Relaxed structures: Cc Cu2SiS3(010) on Fm-3m K2O(110)

3 cells of Cu2SiS3(010) on 4 of K2O(110), with [001] along [001]; the film is strained by +1.6% and −0.5% in the plane and −0.7% along its normal. The learned potential PET-MAD placed the film on the substrate, for up to three pairs of terminations. DFT then relaxed up to 6 Å on each side of the interface, with the rest of the substrate held and the rest of the film rigid, and the same atoms of each slab alone.

The interface (48 Cu, 72 K, 36 O, 72 S and 24 Si atoms), relaxed in r2SCAN+rVV10:
252
Lattice="0 6.3315 0 -17.9082 0 0 0 0 56" pbc="T T F"
K -15.669 1.493 7.452
K -11.191 1.493 7.452
K -6.715 1.493 7.452
K -2.237 1.493 7.452
K -15.666 4.839 7.451
K -11.189 4.839 7.451
K -6.712 4.839 7.451
K -2.235 4.839 7.451
O -13.434 6.33 7.729
O -8.957 6.33 7.729
O -4.479 6.33 7.729
O -0.002 6.33 7.729
O -15.674 3.165 9.644
O -11.197 3.165 9.644
O -6.72 3.165 9.644
O -2.243 3.165 9.644
K -13.433 1.598 9.777
K -8.956 1.598 9.777
K -4.479 1.598 9.777
K -0.002 1.598 9.777
K -13.43 4.733 9.78
K -8.953 4.733 9.78
K -4.476 4.733 9.78
K 0.001 4.733 9.78
O -13.431 0 11.992
O -8.954 0 11.992
O -4.477 0 11.992
O 0 0 11.992
K -15.67 1.583 11.992
K -11.193 1.583 11.992
K -6.716 1.583 11.992
K -2.239 1.583 11.992
K -15.67 4.749 11.992
K -11.193 4.749 11.992
K -6.716 4.749 11.992
K -2.239 4.749 11.992
K -13.431 1.583 14.231
K -8.954 1.583 14.231
K -4.477 1.583 14.231
K 0 1.583 14.231
O -15.67 3.166 14.231
O -11.193 3.166 14.231
O -6.716 3.166 14.231
O -2.239 3.166 14.231
K -13.431 4.749 14.231
K -8.954 4.749 14.231
K -4.477 4.749 14.231
K 0 4.749 14.231
O -13.431 0 16.469
O -8.954 0 16.469
O -4.477 0 16.469
O 0 0 16.469
K -15.67 1.583 16.469
K -11.193 1.583 16.469
K -6.716 1.583 16.469
K -2.239 1.583 16.469
K -15.67 4.749 16.469
K -11.193 4.749 16.469
K -6.716 4.749 16.469
K -2.239 4.749 16.469
K -13.431 1.583 18.708
K -8.954 1.583 18.708
K -4.477 1.583 18.708
K 0 1.583 18.708
O -15.67 3.166 18.708
O -11.193 3.166 18.708
O -6.716 3.166 18.708
O -2.239 3.166 18.708
K -13.431 4.749 18.708
K -8.954 4.749 18.708
K -4.477 4.749 18.708
K 0 4.749 18.708
K -15.82 1.597 20.787
K -11.218 4.707 20.767
O -8.926 6.304 20.839
O -13.436 0.021 20.867
K -11.241 1.528 20.855
K -2.057 4.707 20.932
O -0.031 6.31 20.933
K -6.618 1.536 20.971
K -6.756 4.715 20.981
K -15.749 4.735 21.081
O -4.442 6.19 21.183
K -2.161 1.458 21.474
K -9.011 1.671 22.894
K -13.693 1.988 22.874
O -16.098 3.077 23.036
O -11.282 3.095 22.964
K -4.356 4.298 23.089
K -9.229 4.733 23.062
K -12.779 5.278 23.23
O -6.729 3.202 23.259
K -16.607 0.613 23.509
K -4.868 1.29 23.721
O -2.662 2.523 24.037
K -0.373 3.69 24.241
O -14.231 0.346 24.732
O -9.13 0.147 24.897
K -6.905 5.278 24.975
K -15.125 4.271 25.093
K -11.472 1.555 25.157
K -1.548 0.534 25.56
K -7.624 2.132 25.685
O -5.633 0.76 26.462
O -17.611 5.155 26.49
K -3.58 3.026 26.564
K -15.469 0.99 26.796
K -9.801 5.319 26.928
S -0.28 2.339 27.749
Si -5.351 0.036 27.849
S -6.158 4.326 27.815
Si -17.396 4.363 27.858
S -12.364 0.295 27.981
S -3.222 6.118 27.985
S -9.447 2.117 28.14
S -15.245 4.024 28.066
Cu -2.153 1.591 28.85
Cu -8.021 3.732 28.916
Cu -14.203 5.757 28.969
Si -11.294 1.752 29.087
S -6.052 0.999 29.664
Cu -17.652 1.197 29.703
S -0.154 5.293 29.69
Cu -5.593 3.228 29.781
Cu -8.269 1.182 29.912
S -12.257 3.442 29.873
Cu -11.442 5.687 29.894
Cu -2.42 5.313 29.966
S -15.276 1.052 30.126
Cu -14.528 3.212 30.05
S -3.253 3.15 30.076
S -9.157 5.329 30.105
Cu -11.527 2.166 31.599
Cu -17.553 4.282 31.647
Cu -5.531 0.057 31.672
Si -14.428 0.118 31.785
S -3.209 0.107 31.844
S -0.326 2.111 31.754
Si -2.424 2.222 31.763
S -9.159 2.251 31.848
S -6.265 4.222 31.757
Si -8.351 4.355 31.792
S -12.316 0.047 31.885
S -15.219 4.361 31.906
S -15.168 1.19 33.538
S -3.229 3.301 33.538
S -9.198 5.412 33.538
S -6.298 1.051 33.626
Si -8.388 1.17 33.633
S -12.267 3.162 33.626
Si -14.358 3.28 33.633
S -0.328 5.272 33.626
Si -2.419 5.391 33.633
Cu -17.473 1.081 33.668
Cu -5.534 3.192 33.668
Cu -11.504 5.302 33.668
S -9.222 2.085 35.328
S -15.191 4.196 35.328
S -3.253 6.306 35.328
Cu -14.494 0.025 35.397
Cu -2.555 2.135 35.397
Cu -8.524 4.246 35.397
Cu -5.542 0.027 35.508
Cu -11.511 2.137 35.508
Cu -17.481 4.248 35.508
S -0.267 2.087 35.578
S -6.236 4.198 35.578
S -12.206 6.308 35.578
Cu -8.521 1.08 37.237
Cu -14.491 3.191 37.237
Cu -2.552 5.301 37.237
S -15.25 1.049 37.28
Si -17.34 1.169 37.271
S -3.311 3.159 37.28
Si -5.401 3.28 37.271
S -9.28 5.27 37.28
Si -11.371 5.39 37.271
S -6.215 1.192 37.368
S -12.185 3.303 37.368
S -0.246 5.413 37.368
S -12.183 0.135 39.035
S -0.244 2.246 39.035
S -6.214 4.356 39.035
Si -5.404 0.114 39.13
S -9.282 2.106 39.122
Si -11.373 2.225 39.13
S -15.252 4.217 39.122
Si -17.343 4.335 39.13
S -3.313 6.327 39.122
Cu -14.488 0.026 39.165
Cu -2.55 2.136 39.165
Cu -8.519 4.247 39.165
S -6.237 1.03 40.824
S -12.207 3.141 40.824
S -0.268 5.251 40.824
Cu -17.479 1.08 40.893
Cu -5.54 3.191 40.893
Cu -11.509 5.301 40.893
Cu -8.527 1.082 41.004
Cu -14.496 3.192 41.004
Cu -2.557 5.303 41.004
S -15.19 1.032 41.075
S -3.251 3.142 41.075
S -9.221 5.253 41.075
Cu -5.537 0.025 42.733
Cu -11.506 2.136 42.733
Cu -17.476 4.246 42.733
Si -14.355 0.114 42.768
S -0.326 2.104 42.777
Si -2.417 2.225 42.768
S -6.296 4.214 42.777
Si -8.386 4.335 42.768
S -12.265 6.325 42.777
S -3.231 0.137 42.865
S -9.2 2.247 42.865
S -15.17 4.358 42.865
S -15.155 1.192 44.542
S -3.216 3.302 44.542
S -9.185 5.413 44.542
S -6.305 1.061 44.601
Si -8.403 1.183 44.641
S -12.274 3.172 44.601
Si -14.372 3.294 44.641
S -0.335 5.282 44.601
Si -2.433 5.404 44.641
Cu -17.468 1.096 44.714
Cu -5.529 3.206 44.714
Cu -11.498 5.317 44.714
S -3.255 0.004 46.322
S -9.225 2.115 46.322
S -15.194 4.225 46.322
Cu -14.489 0.087 46.485
Cu -2.55 2.198 46.485
Cu -8.52 4.309 46.485
S -12.168 0.057 46.6
Cu -5.558 0.25 46.62
S -0.23 2.168 46.6
Cu -11.528 2.36 46.62
S -6.199 4.278 46.6
Cu -17.497 4.471 46.62
Si -17.188 0.698 47.737
Cu -8.216 0.697 47.717
Cu -14.185 2.808 47.717
Si -5.249 2.808 47.737
Si -11.218 4.919 47.737
Cu -2.246 4.918 47.717
S -15.267 0.996 48.44
S -3.328 3.106 48.44
S -9.298 5.217 48.44
S -6.216 1.192 48.585
S -12.186 3.302 48.585
S -0.247 5.413 48.585

The strained slab of Cc Cu2SiS3(010) alone (48 Cu, 72 S and 24 Si atoms), relaxed in r2SCAN+rVV10:
144
Lattice="0 6.3315 0 -17.9082 0 0 0 0 34.56" pbc="T T F"
S -12.199 0.085 6.889
S -0.26 2.196 6.89
S -6.229 4.306 6.889
S -9.296 1.992 7.04
S -15.265 4.102 7.04
S -3.326 6.213 7.04
Cu -2.27 1.715 7.735
Cu -8.239 3.826 7.735
Cu -14.209 5.936 7.735
Si -11.223 1.702 7.757
Si -17.193 3.813 7.758
Si -5.254 5.924 7.757
Cu -17.475 1.279 8.845
Cu -5.537 3.389 8.845
Cu -11.506 5.5 8.845
S -6.2 1.098 8.867
S -12.169 3.208 8.867
S -0.23 5.319 8.867
Cu -8.502 1.088 8.992
Cu -14.471 3.199 8.992
Cu -2.532 5.309 8.992
S -15.192 1.018 9.161
S -3.253 3.129 9.161
S -9.223 5.239 9.161
Cu -5.563 0.02 10.765
Cu -11.533 2.131 10.765
Cu -17.502 4.241 10.765
Si -14.374 0.096 10.854
S -3.224 0.102 10.938
S -0.338 2.082 10.875
S -9.194 2.212 10.938
Si -2.435 2.207 10.854
S -6.307 4.192 10.875
S -15.163 4.323 10.938
Si -8.404 4.317 10.854
S -12.277 6.302 10.875
S -15.177 1.159 12.618
S -3.238 3.269 12.618
S -9.207 5.38 12.618
Cu -17.482 1.05 12.748
S -6.307 1.02 12.706
Si -8.397 1.138 12.713
S -12.276 3.13 12.706
Si -14.367 3.248 12.713
Cu -5.543 3.16 12.748
S -0.337 5.24 12.706
Cu -11.513 5.271 12.748
Si -2.428 5.359 12.713
S -9.231 2.054 14.408
S -15.2 4.164 14.408
S -3.262 6.275 14.408
Cu -2.564 2.104 14.477
Cu -8.533 4.214 14.477
Cu -14.503 6.325 14.477
Cu -11.521 2.106 14.588
Cu -17.49 4.216 14.588
Cu -5.551 6.327 14.588
S -0.276 2.055 14.659
S -6.245 4.166 14.659
S -12.214 6.277 14.659
Cu -8.53 1.049 16.317
Cu -14.5 3.159 16.317
Cu -2.561 5.27 16.317
S -15.259 1.017 16.36
Si -17.349 1.138 16.352
S -6.224 1.161 16.448
S -3.32 3.127 16.36
Si -5.41 3.248 16.352
S -12.194 3.271 16.448
S -9.289 5.238 16.36
Si -11.38 5.359 16.352
S -0.255 5.382 16.448
S -12.192 0.104 18.115
S -0.253 2.214 18.115
S -6.223 4.325 18.115
Si -5.413 0.083 18.21
S -9.291 2.075 18.202
Cu -2.559 2.105 18.245
Si -11.382 2.193 18.21
S -15.261 4.185 18.202
Cu -8.528 4.215 18.245
Si -17.352 4.304 18.21
Cu -14.497 6.326 18.245
S -3.322 6.296 18.202
S -6.246 0.999 19.904
S -12.216 3.109 19.904
S -0.277 5.22 19.904
Cu -17.488 1.048 19.974
Cu -5.549 3.159 19.974
Cu -11.518 5.269 19.974
Cu -8.536 1.05 20.084
Cu -14.505 3.161 20.084
Cu -2.566 5.271 20.084
S -15.199 1 20.155
S -3.26 3.111 20.155
S -9.23 5.221 20.155
Si -14.364 0.083 21.848
Cu -11.515 2.104 21.814
Si -2.426 2.193 21.848
Cu -17.485 4.215 21.814
Si -8.395 4.304 21.848
Cu -5.546 6.325 21.814
S -3.24 0.105 21.945
S -0.335 2.072 21.857
S -9.209 2.216 21.945
S -6.305 4.183 21.857
S -15.179 4.326 21.945
S -12.274 6.293 21.857
S -15.164 1.16 23.622
S -3.225 3.271 23.622
S -9.194 5.381 23.622
S -6.314 1.03 23.681
Si -8.412 1.152 23.722
S -12.283 3.14 23.681
Si -14.381 3.262 23.722
S -0.344 5.251 23.681
Si -2.442 5.373 23.722
Cu -17.477 1.064 23.794
Cu -5.538 3.175 23.794
Cu -11.507 5.285 23.794
S -9.233 2.083 25.402
S -15.203 4.194 25.402
S -3.264 6.304 25.402
Cu -14.498 0.056 25.565
Cu -2.559 2.166 25.565
Cu -8.529 4.277 25.565
S -12.178 0.026 25.68
Cu -5.567 0.218 25.7
S -0.239 2.136 25.68
Cu -11.537 2.329 25.7
S -6.208 4.247 25.68
Cu -17.506 4.439 25.7
Si -17.197 0.666 26.817
Cu -8.225 0.665 26.797
Cu -14.194 2.776 26.797
Si -5.258 2.777 26.817
Si -11.227 4.887 26.817
Cu -2.255 4.886 26.797
S -15.276 0.964 27.52
S -3.337 3.075 27.52
S -9.307 5.185 27.52
S -6.225 1.16 27.665
S -12.195 3.271 27.665
S -0.256 5.381 27.665
